Relaxed structures from a DFT study of Ga on In's site next to interstitial O in In2O3 (Ia-3); on the In site with 6 O at 2.13 to 2.23 Å

They can include metastable forms, forms that only their symmetry keeps from distorting, and reference structures, such as a clean host or a free molecule. Many lattices were held, and may come from another functional. Learned potentials proposed many of the starting structures, and made any amorphous part.

A supercell with the defect (1 Ga, 63 In and 97 O atoms, charge +2), relaxed in r2SCAN:
161
Lattice="0 -10.157 -10.157 0 -10.157 10.157 -10.157 0 10.157" pbc="T T T"
In -2.213 -10.167 -7.618
In -0.004 -7.646 -7.284
O -1.019 -11.588 -6.424
O -1.443 -8.829 -6.051
In -2.557 -12.363 -5.063
In -0.016 -10.165 -5.074
O -1.441 -13.9 -4.103
O -3.619 -8.789 -4.075
O -4.156 -11.575 -3.762
O -1.362 -11.137 -3.652
O -0.974 -6.507 -3.738
In -0.004 -12.696 -2.877
In -2.192 -15.235 -2.529
In -2.886 -10.167 -2.521
In -2.203 -5.092 -2.525
In -0.006 -17.75 -2.189
In -5.102 -12.705 -2.234
In -0.001 -7.632 -2.202
O -3.75 -14.258 -1.448
O -6.414 -11.119 -1.43
O -1.344 -9.189 -1.433
O -0.973 -13.807 -1.327
O -4.116 -8.728 -1.337
O -0.961 -3.66 -1.339
O -1.428 -16.573 -0.962
O -3.664 -11.507 -0.985
O -1.419 -6.422 -0.971
In -5.063 -15.229 -0.003
In -0.013 -15.227 0.01
In -2.54 -13.031 -0.001
In -7.613 -12.355 -0.015
In -5.072 -10.165 0.004
In -0.018 -10.162 -0.018
In -2.543 -7.959 -0.007
In -5.075 -5.083 -0.001
In 0.001 -5.081 0.001
In -2.536 -2.891 0.003
O -3.645 -16.573 0.97
O -1.422 -11.503 0.975
O -6.508 -8.815 0.965
O -3.657 -6.423 0.97
O -1.427 -1.345 0.962
O -0.981 -18.902 1.334
O -4.1 -13.806 1.333
O -6.052 -11.589 1.335
O -0.97 -8.725 1.326
O -4.116 -3.66 1.339
O -8.82 -11.126 1.383
O -3.743 -9.192 1.419
O -1.342 -4.111 1.42
O -1.321 -14.252 1.458
O -6.407 -6.039 1.45
In -5.077 -7.635 2.198
In -0.003 -2.533 2.194
In -2.884 -15.232 2.534
In -7.276 -10.165 2.531
In -2.205 -10.164 2.508
In -2.87 -5.096 2.525
In -0.024 -7.567 2.848
In -5.073 -12.696 2.878
In -5.051 -2.582 2.88
O -1.341 -16.223 3.631
O -8.826 -9.203 3.646
O -4.115 -16.661 3.747
O -6.41 -14.255 3.658
O -9.184 -13.786 3.731
O -0.935 -11.569 3.746
O -3.716 -11.138 3.654
O -6.043 -8.743 3.741
O -4.091 -6.521 3.735
O -1.34 -6.029 3.662
O -6.437 -4.095 3.7
O -3.823 -0.98 3.66
O -3.633 -13.9 4.109
O -6.491 -11.493 4.109
O -1.469 -8.788 4.058
O -8.721 -6.413 4.119
O -3.666 -3.752 4.108
In -0.071 -10.041 5.032
In -5.011 -20.201 5.092
In -2.54 -17.425 5.069
In -0.051 -15.275 5.061
In -10.152 -15.216 5.077
In -5.079 -15.215 5.084
In -7.617 -13.023 5.08
In -2.514 -12.361 5.063
In -5.057 -10.171 5.077
In -7.615 -7.995 5.077
In -2.529 -7.278 5.095
In -5.005 -5.152 5.101
Ga -7.603 -3.577 5.09
O -6.503 -6.456 6.043
O -6.504 -16.55 6.059
O -1.396 -13.898 6.053
O -8.743 -11.492 6.05
O -3.626 -8.845 6.054
O -6.048 -13.785 6.432
O -4.043 -11.596 6.433
O -9.186 -8.739 6.416
O -0.957 -6.5 6.414
O -6.071 -3.781 6.376
O -6.403 -19.294 6.5
O -3.735 -16.188 6.5
O -8.82 -14.255 6.503
O -1.227 -11.129 6.488
O -6.404 -9.227 6.514
O -3.721 -6.094 6.537
O -8.773 -4.095 6.48
In -5.064 -17.733 7.298
In -0.01 -12.731 7.29
In -5.071 -7.667 7.29
In -7.283 -15.211 7.627
In -7.956 -10.168 7.63
In -2.853 -10.173 7.624
In -7.239 -5.144 7.663
In -5.071 -12.69 7.972
O -8.817 -16.186 8.747
O -3.732 -14.267 8.739
O -1.329 -9.191 8.719
O -8.824 -6.045 8.712
O -9.156 -1.398 8.711
O -6.057 -16.646 8.829
O -9.181 -11.592 8.822
O -6.413 -11.127 8.795
O -4.092 -8.754 8.831
O -6.025 -6.529 8.83
O -8.751 -18.942 9.219
O -6.502 -13.884 9.215
O -3.65 -11.503 9.207
O -8.731 -8.818 9.19
O -6.499 -3.735 9.159
In -0.013 -10.164 10.144
In -7.623 -7.265 10.147
In -7.613 -17.416 10.17
In -7.622 -12.353 10.18
In -5.061 -10.165 10.185
In -2.538 -7.962 10.16
O -6.49 -8.792 11.095
O -8.733 -3.729 11.108
O -8.734 -13.888 11.171
O -9.201 -16.67 11.496
O -9.177 -6.489 11.483
O -8.834 -11.115 11.575
O -3.747 -9.189 11.603
O -6.417 -6.034 11.572
O -6.092 -11.546 11.651
In -5.074 -7.593 12.347
In -10.135 -12.692 12.386
In -7.36 -10.027 12.611
In -7.979 -15.273 12.663
In -7.949 -5.055 12.691
O -8.848 -9.127 13.801
O -6.068 -8.737 13.871
O -9.097 -13.821 13.987
O -8.732 -6.392 14.253
O -6.706 -11.326 14.436
In -7.622 -7.917 15.236
O -7.288 -11.86 15.658
O -8.564 -11.308 16.07
O -9.19 -8.73 16.583
In -7.905 -10.029 17.858
